Relaxed point defects in Ca4Ta6O19 (I23)

Each is one defect in a periodic cell, named by the atoms that it adds and removes. Nearby atoms may have rearranged, and its site needn't be the most stable one. Unless it was free, the lattice is the bulk crystal's, which may come from another functional.

One O vacancy (Ca16O75Ta24, charge +2), loosely relaxed in r2SCAN:
115
Lattice="-9.2567 -9.2567 0 -9.2567 0 -9.2567 0 -9.2567 -9.2567" pbc="T T T"
Ca -17.419 -17.097 -17.17
O -13.887 -13.926 -17.205
Ca -10.567 -10.605 -17.214
O -9.459 -11.906 -15.474
O -9.167 -6.582 -15.493
Ca -12.562 -15.165 -15.173
Ca -15.161 -12.636 -15.242
O -9.313 -9.248 -15.185
O -7.237 -10.798 -14.149
O -11.315 -7.662 -14.07
O -13.878 -17.167 -13.96
Ta -6.238 -9.117 -13.962
O -17.248 -13.887 -13.887
O -13.885 -13.886 -13.889
O -10.508 -13.883 -13.888
Ta -9.185 -10.81 -13.889
Ta -12.299 -9.338 -13.857
Ta -9.334 -7.711 -13.92
O -13.877 -10.603 -13.815
O -7.318 -7.557 -13.763
O -11.196 -10.871 -13.624
Ca -12.558 -12.61 -12.607
O -9.176 -9.244 -12.636
Ca -15.163 -15.135 -12.538
Ta -9.226 -13.884 -12.347
O -8.97 -11.907 -12.301
O -9.46 -6.622 -12.311
Ta -9.251 -4.659 -12.345
O -6.108 -9.476 -12.04
O -3.065 -9.037 -11.98
O -15.629 -9.587 -11.782
O -12.051 -9.098 -11.787
O -7.641 -14.136 -11.223
O -10.82 -13.639 -11.247
Ta -13.85 -9.155 -11.154
O -7.666 -4.832 -11.244
O -10.845 -4.515 -11.216
O -13.618 -11.184 -10.958
O -4.401 -11.227 -10.869
Ta -4.617 -9.215 -10.794
O -14.222 -7.288 -10.776
O -4.818 -7.273 -10.821
Ca -10.566 -17.168 -10.565
O -13.888 -13.845 -10.568
Ca -17.42 -10.674 -10.605
Ca -7.895 -10.598 -10.558
Ca -10.357 -7.874 -10.58
O -6.619 -2.985 -9.551
O -11.901 -15.431 -9.475
O -6.586 -12.326 -9.47
Ta -13.881 -12.261 -9.402
O -11.91 -6.31 -9.445
Ta -7.701 -13.927 -9.257
Ta -10.812 -13.815 -9.277
O -9.23 -12.587 -9.253
Ta -4.609 -12.386 -9.33
O -13.675 -9.267 -9.259
O -9.174 -9.255 -9.26
O -5.918 -9.257 -9.26
O -3.325 -9.257 -9.26
O -0.033 -9.257 -9.26
O -9.23 -5.928 -9.267
Ta -7.699 -4.584 -9.262
O -9.272 -3.361 -9.272
O -9.274 -15.153 -9.248
Ta -4.611 -6.13 -9.191
Ta -10.812 -4.705 -9.242
O -11.908 -12.204 -9.073
Ta -13.884 -6.254 -9.116
O -6.621 -15.527 -8.967
O -6.587 -6.188 -9.049
O -11.9 -3.086 -9.047
Ca -7.895 -7.913 -7.961
O -4.58 -4.579 -8.003
Ca -10.354 -10.642 -7.941
O -14.222 -11.236 -7.735
O -4.815 -11.242 -7.7
Ta -4.617 -9.299 -7.726
O -4.404 -7.288 -7.65
O -13.62 -7.339 -7.568
Ta -13.85 -9.368 -7.363
O -10.845 -14.001 -7.303
O -7.667 -13.68 -7.274
O -10.821 -4.877 -7.271
O -7.642 -4.377 -7.296
O -12.05 -9.419 -6.734
O -15.629 -8.931 -6.737
O -3.065 -9.476 -6.539
O -6.109 -9.041 -6.48
Ta -9.251 -13.855 -6.172
O -9.463 -11.893 -6.207
O -8.97 -6.606 -6.218
Ta -9.228 -4.629 -6.172
Ca -3.232 -5.8 -5.997
Ca -5.899 -3.33 -5.971
O -9.176 -9.271 -5.883
O -4.65 -1.041 -5.252
O -11.196 -7.643 -4.898
O -7.319 -10.957 -4.755
Ta -12.3 -9.176 -4.662
Ta -9.334 -10.803 -4.599
Ta -6.239 -9.398 -4.558
Ta -9.186 -7.705 -4.632
O -7.945 -4.628 -4.631
O -4.588 -4.631 -4.631
O -1.308 -4.629 -4.631
O -11.316 -10.853 -4.45
O -7.238 -7.718 -4.368
O -4.651 -8.219 -4.009
O -9.318 -9.266 -3.334
Ca -5.894 -5.931 -3.287
Ca -3.23 -3.461 -3.267
O -9.168 -11.932 -3.026
O -9.457 -6.607 -3.047
O -4.583 -4.681 -1.259

One Ca vacancy (Ca15O76Ta24, charge -2), loosely relaxed in r2SCAN:
115
Lattice="-9.2567 -9.2567 0 -9.2567 0 -9.2567 0 -9.2567 -9.2567" pbc="T T T"
O -13.805 -13.908 -17.225
Ca -10.487 -10.518 -17.178
O -9.448 -11.912 -15.442
O -9.169 -6.509 -15.382
Ca -12.593 -15.184 -15.238
Ca -15.232 -12.589 -15.184
O -9.438 -9.299 -15.087
O -11.291 -7.628 -14.067
O -7.322 -10.853 -14.046
Ta -9.29 -7.725 -13.951
O -13.909 -13.91 -13.911
O -10.531 -13.903 -13.894
O -17.222 -13.806 -13.909
O -13.894 -10.532 -13.906
Ta -12.33 -9.278 -13.923
O -13.91 -17.223 -13.806
Ta -9.301 -10.814 -13.794
Ta -6.193 -9.278 -13.832
O -11.277 -10.921 -13.654
O -7.32 -7.698 -13.675
Ca -15.185 -15.234 -12.595
Ca -12.602 -12.606 -12.604
O -9.293 -9.271 -12.544
Ta -9.243 -4.616 -12.357
Ta -9.275 -13.924 -12.327
O -9.489 -6.575 -12.343
O -9.079 -11.932 -12.226
O -6.245 -9.489 -11.851
O -15.442 -9.447 -11.914
O -12.227 -9.077 -11.934
O -3.017 -8.999 -11.891
O -7.623 -14.062 -11.291
O -10.92 -13.653 -11.277
O -7.653 -4.863 -11.232
O -10.809 -4.374 -11.214
O -13.651 -11.276 -10.923
O -14.046 -7.322 -10.856
O -4.867 -7.267 -10.85
O -4.371 -11.213 -10.812
Ta -13.795 -9.302 -10.812
Ta -4.607 -9.242 -10.795
Ca -10.519 -7.966 -10.607
Ca -10.52 -17.18 -10.491
O -13.902 -13.893 -10.535
Ca -7.963 -10.608 -10.518
Ca -17.179 -10.487 -10.519
O -6.574 -12.341 -9.491
O -11.848 -6.244 -9.489
O -6.613 -3.037 -9.481
O -11.911 -15.441 -9.447
O -9.297 -15.084 -9.446
Ta -7.725 -13.946 -9.287
Ta -10.812 -13.793 -9.302
O -9.27 -12.54 -9.291
Ta -13.921 -12.328 -9.278
O -15.086 -9.44 -9.3
O -12.54 -9.29 -9.274
O -9.252 -9.254 -9.255
Ta -13.832 -6.192 -9.283
Ta -7.699 -4.668 -9.252
O -6.51 -15.379 -9.168
Ta -4.613 -12.357 -9.245
O -5.929 -9.247 -9.237
O -3.39 -9.178 -9.242
Ta -4.596 -6.18 -9.24
O -9.233 -5.93 -9.245
Ta -10.793 -4.608 -9.241
O -9.239 -3.389 -9.179
O -11.93 -12.224 -9.082
O -6.594 -6.247 -9.011
O -11.887 -3.018 -9.003
Ca -10.604 -10.518 -7.965
Ca -7.954 -7.952 -7.957
O -4.618 -4.62 -7.994
O -4.861 -11.232 -7.654
Ta -13.946 -9.287 -7.727
Ta -4.668 -9.251 -7.7
O -13.672 -7.319 -7.701
O -14.061 -11.29 -7.628
O -4.415 -7.266 -7.618
O -10.852 -14.042 -7.323
O -7.698 -13.669 -7.319
O -10.848 -4.866 -7.267
O -7.614 -4.412 -7.266
O -12.341 -9.488 -6.577
O -3.036 -9.478 -6.616
O -6.249 -9.012 -6.597
O -15.379 -9.17 -6.512
Ta -9.278 -13.832 -6.191
O -9.49 -11.848 -6.244
O -9.009 -6.594 -6.25
Ta -9.236 -4.597 -6.181
O -9.246 -9.234 -5.932
Ca -3.303 -5.921 -5.936
Ca -5.931 -3.301 -5.919
O -7.268 -10.847 -4.867
O -11.233 -7.653 -4.866
Ta -9.256 -7.7 -4.673
Ta -9.241 -10.793 -4.606
Ta -12.358 -9.245 -4.615
Ta -6.182 -9.233 -4.599
O -4.622 -7.99 -4.623
O -7.991 -4.621 -4.621
O -4.618 -4.62 -4.622
O -1.296 -4.513 -4.617
O -4.617 -1.297 -4.517
O -11.215 -10.811 -4.374
O -7.268 -7.615 -4.416
O -9.182 -9.239 -3.391
Ca -5.92 -5.932 -3.307
Ca -3.301 -3.306 -3.304
O -9.002 -11.889 -3.018
O -9.477 -6.615 -3.039
O -4.513 -4.617 -1.298
O -0.217 -0.216 -0.217

One Ca vacancy (Ca15O76Ta24, charge -1, atomic moments summing to 0.8 μB), loosely relaxed in r2SCAN:
115
Lattice="-9.2567 -9.2567 0 -9.2567 0 -9.2567 0 -9.2567 -9.2567" pbc="T T T"
O -13.792 -13.911 -17.232
Ca -10.588 -10.637 -17.027
O -9.451 -11.915 -15.432
O -9.166 -6.505 -15.399
Ca -12.592 -15.179 -15.242
Ca -15.237 -12.586 -15.18
O -9.424 -9.307 -15.114
O -11.283 -7.636 -14.081
O -7.322 -10.859 -14.038
Ta -9.284 -7.725 -13.976
O -13.91 -13.909 -13.911
O -10.53 -13.903 -13.892
O -17.229 -13.793 -13.911
O -13.892 -10.531 -13.909
Ta -12.33 -9.276 -13.913
O -13.912 -17.229 -13.794
Ta -9.294 -10.808 -13.776
Ta -6.195 -9.282 -13.822
O -11.272 -10.917 -13.662
O -7.32 -7.7 -13.676
Ca -15.18 -15.237 -12.592
Ca -12.601 -12.606 -12.605
O -9.293 -9.267 -12.556
O -9.485 -6.576 -12.36
Ta -9.246 -4.626 -12.363
Ta -9.273 -13.911 -12.328
O -9.08 -11.929 -12.214
O -15.431 -9.452 -11.918
O -12.213 -9.077 -11.932
O -3 -8.993 -11.884
O -6.245 -9.492 -11.843
O -7.633 -14.077 -11.283
O -10.917 -13.661 -11.272
O -7.655 -4.855 -11.233
O -10.809 -4.366 -11.217
O -13.657 -11.271 -10.919
O -14.04 -7.322 -10.862
O -4.363 -11.216 -10.811
Ta -13.775 -9.295 -10.81
Ta -4.6 -9.25 -10.799
O -4.856 -7.273 -10.843
Ca -10.637 -17.026 -10.59
Ca -17.026 -10.589 -10.636
Ca -10.495 -7.956 -10.617
O -13.903 -13.892 -10.533
Ca -7.955 -10.615 -10.497
O -11.915 -15.431 -9.451
O -6.575 -12.358 -9.487
O -11.841 -6.245 -9.492
O -6.611 -3.031 -9.492
O -9.305 -15.111 -9.429
Ta -7.724 -13.972 -9.283
Ta -10.807 -13.775 -9.295
O -9.267 -12.554 -9.293
Ta -13.909 -12.33 -9.275
O -15.112 -9.426 -9.309
O -12.555 -9.291 -9.269
Ta -13.82 -6.194 -9.287
O -9.236 -5.91 -9.25
Ta -7.704 -4.662 -9.253
O -6.505 -15.397 -9.168
Ta -4.625 -12.363 -9.247
O -9.25 -9.25 -9.25
O -5.91 -9.252 -9.239
O -3.358 -9.19 -9.246
Ta -4.608 -6.178 -9.238
Ta -10.796 -4.601 -9.25
O -9.243 -3.357 -9.191
O -11.928 -12.212 -9.08
O -6.599 -6.241 -9.013
O -11.881 -3.001 -8.997
Ca -10.615 -10.496 -7.954
Ca -7.951 -7.951 -7.955
O -4.62 -4.617 -7.991
O -4.853 -11.233 -7.656
Ta -13.973 -9.282 -7.726
Ta -4.663 -9.253 -7.706
O -13.676 -7.319 -7.702
O -14.077 -11.282 -7.637
O -4.406 -7.272 -7.626
O -10.858 -14.038 -7.323
O -7.699 -13.672 -7.32
O -10.842 -4.854 -7.273
O -7.623 -4.403 -7.272
O -12.358 -9.484 -6.577
O -3.029 -9.489 -6.615
O -6.243 -9.014 -6.602
O -15.397 -9.17 -6.507
Ta -9.282 -13.82 -6.194
O -9.492 -11.841 -6.245
O -9.012 -6.599 -6.244
Ta -9.235 -4.608 -6.177
O -9.252 -9.236 -5.913
Ca -3.305 -5.918 -5.933
Ca -5.929 -3.301 -5.918
O -7.274 -10.84 -4.856
O -11.234 -7.654 -4.857
Ta -9.257 -7.705 -4.667
Ta -9.249 -10.797 -4.6
Ta -12.364 -9.246 -4.627
Ta -6.178 -9.233 -4.611
O -4.618 -7.989 -4.624
O -7.989 -4.623 -4.617
O -4.622 -4.623 -4.625
O -1.298 -4.509 -4.62
O -4.619 -1.298 -4.51
O -11.217 -10.809 -4.366
O -7.273 -7.623 -4.407
O -9.191 -9.243 -3.36
Ca -5.918 -5.93 -3.307
Ca -3.309 -3.311 -3.312
O -8.996 -11.882 -3.001
O -9.489 -6.613 -3.033
O -4.508 -4.619 -1.3
O -0.202 -0.201 -0.202

One Ta vacancy (Ca16O76Ta23, charge -5), relaxed in r2SCAN:
115
Lattice="-9.2567 -9.2567 0 -9.2567 0 -9.2567 0 -9.2567 -9.2567" pbc="T T T"
O -15.825 -15.859 -18.235
Ca -17.443 -17.032 -17.294
Ca -10.636 -10.634 -17.317
O -14.02 -13.858 -17.214
O -9.531 -11.883 -15.53
O -9.019 -6.602 -15.436
Ca -15.05 -12.552 -15.275
Ca -12.577 -15.231 -15.164
O -9.28 -9.23 -15.148
O -7.28 -10.846 -14.169
O -11.24 -7.626 -14.092
O -13.869 -10.516 -13.963
O -13.884 -17.229 -13.933
O -13.837 -13.883 -13.854
O -10.552 -13.899 -13.909
Ta -9.259 -10.813 -13.916
Ta -12.311 -9.255 -13.885
Ta -6.171 -9.257 -13.885
Ta -9.258 -7.698 -13.855
O -17.226 -13.949 -13.804
O -11.241 -10.885 -13.678
O -7.28 -7.667 -13.602
O -9.281 -9.281 -12.622
Ca -15.235 -15.084 -12.512
Ca -12.419 -12.688 -12.523
Ta -9.043 -13.924 -12.281
O -9.02 -11.91 -12.336
Ta -9.351 -4.638 -12.342
O -9.529 -6.629 -12.24
O -15.467 -9.491 -11.919
O -6.224 -9.499 -11.909
O -12.215 -9.091 -11.912
O -3.061 -8.939 -11.921
O -7.531 -14.212 -11.364
O -10.707 -13.688 -11.222
O -7.722 -4.86 -11.226
O -10.933 -4.375 -11.248
O -13.645 -11.262 -10.915
O -4.29 -11.188 -10.873
O -4.875 -7.259 -10.866
Ta -13.843 -9.266 -10.809
Ta -4.648 -9.248 -10.795
O -14.013 -7.334 -10.846
O -13.984 -13.886 -10.551
Ca -10.596 -17.087 -10.512
Ca -8.188 -10.739 -10.477
Ca -17.194 -10.57 -10.53
Ca -10.635 -7.879 -10.454
O -11.983 -15.361 -9.461
O -6.568 -11.909 -9.536
O -11.972 -6.191 -9.49
O -6.652 -3.032 -9.485
O -9.382 -15.425 -9.321
Ta -10.435 -13.885 -9.256
Ta -4.849 -12.355 -9.345
Ta -13.85 -12.346 -9.277
O -15.119 -9.378 -9.288
O -12.574 -9.317 -9.26
O -3.317 -9.196 -9.254
O -9.314 -5.908 -9.259
Ta -10.917 -4.628 -9.257
Ta -7.748 -4.628 -9.256
O -9.315 -3.347 -9.256
O -9.383 -12.345 -9.192
O -9.323 -9.214 -9.215
O -5.863 -9.134 -9.225
Ta -14.106 -6.159 -9.17
Ta -4.593 -6.167 -9.237
O -11.983 -12.409 -9.051
O -6.652 -6.223 -9.027
O -11.972 -3.065 -9.025
Ca -10.599 -10.683 -8.003
Ca -7.937 -7.944 -7.985
O -4.728 -4.626 -7.963
O -4.754 -11.178 -7.669
Ta -13.904 -9.265 -7.718
Ta -4.585 -9.247 -7.704
O -14.129 -11.254 -7.648
O -13.548 -7.324 -7.641
O -4.391 -7.25 -7.598
O -10.707 -14.084 -7.291
O -10.932 -4.882 -7.266
O -7.723 -4.393 -7.287
O -7.534 -13.553 -7.147
O -12.316 -9.571 -6.592
O -2.958 -9.42 -6.601
O -15.48 -9.015 -6.604
O -6.211 -9.024 -6.594
Ta -9.045 -13.845 -6.231
O -9.513 -11.89 -6.158
O -9.019 -6.601 -6.245
Ta -9.351 -4.617 -6.17
Ca -3.163 -5.825 -5.993
Ca -5.977 -3.428 -6.004
O -9.193 -9.265 -5.905
O -11.213 -7.698 -4.92
O -7.246 -10.884 -4.839
Ta -9.215 -7.705 -4.655
O -7.969 -4.566 -4.708
O -4.581 -4.63 -4.66
Ta -9.217 -10.807 -4.602
Ta -12.334 -9.256 -4.628
Ta -6.164 -9.258 -4.629
O -4.612 -7.997 -4.551
O -1.295 -4.613 -4.603
O -4.628 -1.283 -4.581
O -7.245 -7.629 -4.418
O -11.214 -10.814 -4.335
O -9.194 -9.247 -3.352
Ca -3.32 -3.281 -3.35
Ca -5.796 -5.961 -3.24
O -9.509 -6.623 -3.098
O -9.022 -11.911 -3.012
O -4.762 -4.655 -1.3
O -0.064 -0.043 -0.042

One Ta vacancy (Ca16O76Ta23, charge -4, atomic moments summing to 0.8 μB), loosely relaxed in r2SCAN:
115
Lattice="-9.2567 -9.2567 0 -9.2567 0 -9.2567 0 -9.2567 -9.2567" pbc="T T T"
O -15.845 -15.884 -18.192
Ca -10.638 -10.667 -17.328
Ca -17.374 -17.156 -17.233
O -14.079 -13.847 -17.216
O -9.515 -11.883 -15.528
O -8.986 -6.603 -15.439
Ca -15.106 -12.569 -15.27
Ca -12.577 -15.213 -15.17
O -9.237 -9.227 -15.151
O -7.264 -10.856 -14.163
O -11.219 -7.637 -14.103
O -13.864 -10.518 -13.963
O -13.884 -17.229 -13.928
O -13.846 -13.878 -13.86
O -10.553 -13.873 -13.901
Ta -9.241 -10.811 -13.925
Ta -12.307 -9.252 -13.888
Ta -6.169 -9.25 -13.89
O -17.215 -13.909 -13.835
Ta -9.24 -7.695 -13.848
O -11.221 -10.867 -13.675
O -7.261 -7.645 -13.614
O -9.229 -9.275 -12.615
Ca -15.237 -15.08 -12.523
Ca -12.412 -12.688 -12.529
Ta -9.026 -13.898 -12.269
O -8.998 -11.895 -12.329
Ta -9.348 -4.623 -12.345
O -9.507 -6.619 -12.243
O -15.452 -9.506 -11.922
O -6.236 -9.485 -11.908
O -12.217 -9.07 -11.917
O -3.055 -8.949 -11.913
O -7.535 -14.226 -11.341
O -10.681 -13.683 -11.184
O -7.716 -4.841 -11.222
O -10.916 -4.369 -11.244
O -13.617 -11.259 -10.902
O -4.34 -11.189 -10.868
O -4.892 -7.252 -10.873
Ta -13.837 -9.253 -10.811
Ta -4.645 -9.238 -10.796
O -14.037 -7.329 -10.84
Ca -10.53 -17.22 -10.565
Ca -8.099 -10.569 -10.58
O -13.911 -13.891 -10.539
Ca -17.158 -10.617 -10.525
Ca -10.637 -7.848 -10.441
O -6.642 -11.909 -9.567
O -11.975 -15.435 -9.502
O -11.987 -6.176 -9.482
O -6.585 -3.062 -9.465
Ta -4.916 -12.35 -9.354
O -9.366 -15.521 -9.316
Ta -10.547 -14.129 -9.253
Ta -13.783 -12.339 -9.275
O -15.113 -9.378 -9.28
O -12.563 -9.294 -9.259
O -3.326 -9.212 -9.259
O -9.312 -5.903 -9.254
Ta -10.937 -4.624 -9.254
Ta -7.777 -4.595 -9.251
O -9.311 -3.321 -9.262
O -9.289 -0.101 -9.29
O -9.431 -12.357 -9.212
O -9.307 -9.19 -9.222
O -5.876 -9.131 -9.235
Ta -14.136 -6.158 -9.16
Ta -4.66 -6.177 -9.231
O -11.892 -12.39 -9.061
O -6.644 -6.197 -9.02
O -12.003 -3.075 -9.037
Ca -7.948 -7.911 -7.973
O -4.649 -4.636 -7.963
Ca -10.577 -10.604 -7.947
O -14.075 -11.251 -7.651
O -4.805 -11.183 -7.678
Ta -13.884 -9.258 -7.723
Ta -4.591 -9.263 -7.703
O -13.554 -7.313 -7.636
O -4.378 -7.251 -7.621
O -10.732 -14.141 -7.293
O -10.923 -4.87 -7.266
O -7.722 -4.387 -7.284
O -7.627 -13.479 -7.223
O -12.296 -9.541 -6.59
O -2.965 -9.432 -6.61
O -15.475 -9.029 -6.61
O -6.207 -9.002 -6.598
Ta -9.072 -13.856 -6.229
O -9.559 -11.898 -6.15
O -9.029 -6.598 -6.237
Ta -9.353 -4.621 -6.158
Ca -3.203 -5.837 -5.957
Ca -5.971 -3.406 -6.006
O -9.247 -9.265 -5.911
O -7.267 -10.857 -4.858
O -11.225 -7.673 -4.897
O -7.957 -4.586 -4.694
Ta -9.238 -10.8 -4.613
Ta -6.158 -9.255 -4.632
Ta -12.327 -9.247 -4.626
O -4.606 -7.982 -4.569
Ta -9.23 -7.699 -4.639
O -4.593 -4.61 -4.649
O -1.3 -4.626 -4.597
O -4.626 -1.268 -4.582
O -7.258 -7.648 -4.41
O -11.231 -10.818 -4.327
O -9.238 -9.236 -3.343
Ca -5.823 -5.951 -3.251
Ca -3.329 -3.284 -3.325
O -9.505 -6.603 -3.095
O -9.023 -11.903 -3.019
O -4.8 -4.655 -1.294

One interstitial Ca atom (Ca17O76Ta24, charge +2), relaxed in r2SCAN:
117
Lattice="-9.2567 -9.2567 0 -9.2567 0 -9.2567 0 -9.2567 -9.2567" pbc="T T T"
Ca -16.976 -17.27 -17.256
Ca -10.517 -10.796 -17.277
O -13.905 -13.902 -17.226
O -9.07 -6.687 -15.599
O -9.446 -11.909 -15.494
Ca -12.585 -15.193 -15.191
Ca -15.174 -12.599 -15.217
O -9.325 -9.243 -15.178
O -11.247 -7.588 -14.299
O -7.319 -10.806 -14.059
O -13.86 -10.479 -14.047
O -13.87 -17.223 -13.871
O -17.292 -14.043 -13.911
O -13.886 -13.884 -13.885
O -10.546 -13.865 -13.903
Ta -9.307 -10.777 -13.915
Ta -6.149 -9.264 -13.851
Ta -12.323 -9.203 -13.925
Ta -9.225 -7.678 -13.868
O -11.266 -10.847 -13.699
O -7.291 -7.655 -13.695
Ca -15.172 -15.214 -12.594
Ca -12.552 -12.595 -12.602
O -9.334 -9.213 -12.632
Ta -9.244 -13.848 -12.366
O -9.096 -11.881 -12.293
O -9.555 -6.621 -12.283
Ta -9.264 -4.641 -12.348
O -12.294 -9.014 -11.96
O -15.449 -9.536 -11.936
O -6.222 -9.419 -11.884
O -3.022 -9.067 -11.913
O -10.861 -4.398 -11.252
O -7.705 -14.056 -11.197
O -10.858 -13.696 -11.225
O -7.67 -4.893 -11.247
Ca -10.498 -17.253 -10.796
O -13.62 -11.247 -10.846
O -4.455 -11.196 -10.809
Ta -13.869 -9.267 -10.813
Ta -4.6 -9.206 -10.781
O -14.114 -7.302 -10.845
O -4.817 -7.248 -10.848
Ca -17.206 -10.564 -10.565
Ca -7.93 -10.585 -10.588
Ca -10.559 -8.005 -10.58
O -13.729 -13.911 -10.48
O -11.913 -6.244 -9.494
O -6.58 -3.065 -9.537
O -11.827 -15.599 -9.444
O -6.632 -12.291 -9.423
Ta -10.834 -13.869 -9.294
Ta -4.665 -12.367 -9.27
Ta -13.871 -12.349 -9.251
O -15.177 -9.275 -9.263
O -12.597 -9.269 -9.271
O -9.228 -9.286 -9.288
Ta -13.877 -6.189 -9.251
O -9.245 -5.918 -9.268
Ta -10.804 -4.664 -9.295
Ta -7.705 -4.643 -9.265
O -9.253 -3.337 -9.275
O -9.27 -15.177 -9.193
Ta -7.737 -13.911 -9.206
O -9.3 -12.63 -9.182
O -5.884 -9.179 -9.216
O -3.338 -9.19 -9.246
Ta -4.595 -6.193 -9.203
O -6.605 -15.492 -9.072
O -0.118 -9.139 -9.141
O -11.935 -3.083 -9.078
O -11.892 -12.282 -8.962
O -6.557 -6.22 -9.015
Ca -10.511 -10.576 -7.957
Ca -7.938 -7.954 -8.005
O -4.61 -4.643 -7.95
O -14.117 -11.252 -7.655
O -4.82 -11.224 -7.659
Ta -13.855 -9.295 -7.714
Ta -4.648 -9.292 -7.683
O -13.684 -7.306 -7.671
Ca -1.676 -7.585 -7.583
O -4.218 -7.268 -7.589
O -10.926 -14.296 -7.269
O -10.848 -4.834 -7.306
O -7.671 -4.4 -7.302
O -7.667 -13.696 -7.249
O -2.916 -9.444 -6.69
O -12.272 -9.493 -6.605
O -15.434 -9.077 -6.581
O -6.234 -8.96 -6.623
Ta -9.312 -13.92 -6.192
O -9.501 -11.957 -6.222
O -9.021 -6.601 -6.244
Ta -9.268 -4.637 -6.19
O -9.245 -9.269 -5.921
Ca -6.024 -3.263 -5.883
Ca -3.49 -5.767 -5.77
O -7.268 -10.844 -4.894
O -11.21 -7.669 -4.835
Ta -9.223 -7.71 -4.664
Ta -9.247 -10.809 -4.647
Ta -12.326 -9.252 -4.641
Ta -6.166 -9.247 -4.645
O -4.615 -7.949 -4.648
O -7.972 -4.6 -4.633
O -1.308 -4.647 -4.644
O -4.626 -1.285 -4.601
O -4.744 -4.511 -4.514
O -11.213 -10.844 -4.404
O -7.264 -7.654 -4.398
O -9.241 -9.261 -3.34
Ca -3.373 -3.236 -3.264
Ca -5.993 -5.883 -3.237
O -8.98 -11.933 -3.066
O -9.437 -6.578 -3.085
O -4.656 -4.632 -1.288

O in place of one Ca atom (Ca15O77Ta24, charge -2), loosely relaxed in r2SCAN:
116
Lattice="-9.2567 -9.2567 0 -9.2567 0 -9.2567 0 -9.2567 -9.2567" pbc="T T T"
O -18.392 -18.4 -18.408
O -13.822 -13.896 -17.206
Ca -10.471 -10.511 -17.124
O -9.436 -11.896 -15.428
O -9.167 -6.508 -15.376
Ca -12.595 -15.194 -15.222
Ca -15.212 -12.59 -15.201
O -9.469 -9.294 -15.067
O -7.317 -10.833 -14.034
O -11.289 -7.605 -14.048
O -13.905 -13.902 -13.907
O -10.512 -13.882 -13.877
O -17.204 -13.826 -13.898
O -13.879 -10.512 -13.893
Ta -12.308 -9.274 -13.93
Ta -9.292 -7.721 -13.946
O -13.898 -17.205 -13.825
Ta -9.294 -10.805 -13.76
Ta -6.179 -9.265 -13.823
O -7.317 -7.696 -13.677
O -11.269 -10.922 -13.638
Ca -15.198 -15.216 -12.599
Ca -12.593 -12.604 -12.602
O -9.274 -9.266 -12.526
Ta -9.275 -13.926 -12.308
O -9.479 -6.575 -12.329
Ta -9.235 -4.616 -12.344
O -9.071 -11.924 -12.2
O -15.425 -9.439 -11.899
O -12.2 -9.067 -11.929
O -3.022 -8.951 -11.89
O -6.227 -9.47 -11.844
O -7.606 -14.042 -11.289
O -10.92 -13.637 -11.267
O -7.65 -4.859 -11.208
O -10.779 -4.35 -11.183
O -13.631 -11.269 -10.924
O -4.342 -11.176 -10.773
Ta -13.755 -9.294 -10.808
Ta -4.587 -9.2 -10.784
O -14.034 -7.316 -10.836
O -4.884 -7.232 -10.847
Ca -10.506 -7.948 -10.584
Ca -10.521 -17.127 -10.476
O -13.888 -13.875 -10.517
Ca -7.941 -10.584 -10.502
Ca -17.137 -10.48 -10.525
O -9.292 -15.062 -9.468
O -6.57 -12.328 -9.48
O -11.841 -6.223 -9.471
O -6.612 -3.027 -9.477
O -11.897 -15.424 -9.437
Ta -7.718 -13.943 -9.289
Ta -10.806 -13.757 -9.291
O -9.265 -12.522 -9.274
Ta -13.926 -12.308 -9.274
O -15.061 -9.47 -9.297
O -12.521 -9.273 -9.268
Ta -13.819 -6.177 -9.27
O -6.505 -15.372 -9.17
Ta -4.612 -12.341 -9.23
O -9.243 -9.245 -9.241
O -5.934 -9.223 -9.219
O -3.404 -9.071 -9.229
Ta -4.574 -6.17 -9.222
O -9.216 -5.933 -9.224
Ta -7.687 -4.68 -9.226
Ta -10.778 -4.584 -9.204
O -11.924 -12.199 -9.071
O -9.225 -3.396 -9.099
O -6.579 -6.242 -8.987
O -11.887 -3.02 -8.955
Ca -7.948 -7.94 -7.951
O -4.607 -4.603 -7.991
Ca -10.587 -10.504 -7.942
O -4.854 -11.201 -7.652
Ta -13.942 -9.286 -7.717
Ta -4.683 -9.217 -7.686
O -13.674 -7.314 -7.699
O -14.041 -11.287 -7.608
O -4.414 -7.231 -7.578
O -10.831 -14.033 -7.317
O -7.692 -13.67 -7.316
O -10.84 -4.878 -7.237
O -7.58 -4.403 -7.24
O -12.327 -9.476 -6.571
O -3.029 -9.471 -6.618
O -6.248 -8.982 -6.581
O -15.373 -9.172 -6.508
Ta -9.261 -13.825 -6.18
O -9.471 -11.845 -6.225
O -8.982 -6.578 -6.242
Ta -9.216 -4.574 -6.171
O -9.227 -9.218 -5.933
Ca -3.28 -5.898 -5.918
Ca -5.91 -3.279 -5.901
O -7.236 -10.843 -4.883
O -11.205 -7.649 -4.856
Ta -9.223 -7.688 -4.68
Ta -9.205 -10.783 -4.591
Ta -12.343 -9.23 -4.613
Ta -6.172 -9.218 -4.576
O -4.606 -7.988 -4.607
O -7.987 -4.603 -4.605
O -4.6 -4.602 -4.604
O -1.285 -4.508 -4.601
O -4.598 -1.286 -4.503
O -7.235 -7.577 -4.41
O -11.18 -10.774 -4.344
O -9.077 -9.229 -3.4
Ca -5.901 -5.911 -3.286
Ca -3.289 -3.282 -3.284
O -8.959 -11.894 -3.028
O -9.474 -6.614 -3.029
O -4.503 -4.597 -1.288
O -0.773 -0.761 -0.762
